Relaxed surfaces of Ga2S3 (P-3m1)

Miller indices refer to the conventional cell with roughly a = 3.6 Å, c = 17.8 Å. A slab's termination, or an adsorbate's site, needn't be the most stable one. Unless it was free, the lattice is the bulk crystal's, which may come from another functional.

A (0001) slab (4 Ga and 6 S atoms), relaxed in r2SCAN+rVV10:
10
Lattice="3.5963 0 0 -1.7982 3.1145 0 0 0 28.8412" pbc="T T F"
S 0 2.076 6.97
Ga 1.798 1.038 8.007
S 1.798 1.038 10.195
Ga 0 0 11.737
S 0 2.076 12.863
S 1.798 1.038 15.978
Ga 0 0 17.105
S 0 2.076 18.646
Ga 0 2.076 20.834
S 1.798 1.038 21.871

A (0001) slab (4 Ga and 6 S atoms), relaxed in r2SCAN+rVV10:
10
Lattice="3.5963 0 0 -1.7982 3.1145 0 0 0 28.9308" pbc="T T F"
S 1.798 1.038 6.97
Ga 0 0 8.097
S 0 2.076 9.637
Ga 0 2.076 11.826
S 1.798 1.038 12.863
S 0 2.076 16.068
Ga 1.798 1.038 17.105
S 1.798 1.038 19.294
Ga 0 0 20.834
S 0 2.076 21.961

A (0001) slab (8 Ga and 12 S atoms), relaxed in r2SCAN+rVV10 with the first 10 atoms held:
20
Lattice="3.5963 0 0 -1.7982 3.1145 0 0 0 46.9474" pbc="T T F"
S 1.798 1.038 15.978
Ga 0 0 17.105
S 0 2.076 18.646
Ga 0 2.076 20.834
S 1.798 1.038 21.871
S 0 2.076 25.076
Ga 1.798 1.038 26.113
S 1.798 1.038 28.302
Ga 0 0 29.843
S 0 2.076 30.969
S 0 2.076 6.97
Ga 1.798 1.038 8.007
S 1.798 1.038 10.195
Ga 0 0 11.737
S 0 2.076 12.863
S 1.798 1.038 34.084
Ga 0 0 35.211
S 0 2.076 36.752
Ga 0 2.076 38.941
S 1.798 1.038 39.977

A (0001) slab (8 Ga and 12 S atoms), relaxed in r2SCAN+rVV10 with the first 10 atoms held:
20
Lattice="3.5963 0 0 -1.7982 3.1145 0 0 0 47.0369" pbc="T T F"
S 0 2.076 16.068
Ga 1.798 1.038 17.105
S 1.798 1.038 19.293
Ga 0 0 20.834
S 0 2.076 21.961
S 1.798 1.038 25.076
Ga 0 0 26.202
S 0 2.076 27.744
Ga 0 2.076 29.932
S 1.798 1.038 30.969
S 1.798 1.038 6.97
Ga 0 0 8.097
S 0 2.076 9.637
Ga 0 2.076 11.826
S 1.798 1.038 12.863
S 0 2.076 34.174
Ga 1.798 1.038 35.211
S 1.798 1.038 37.4
Ga 0 0 38.94
S 0 2.076 40.067
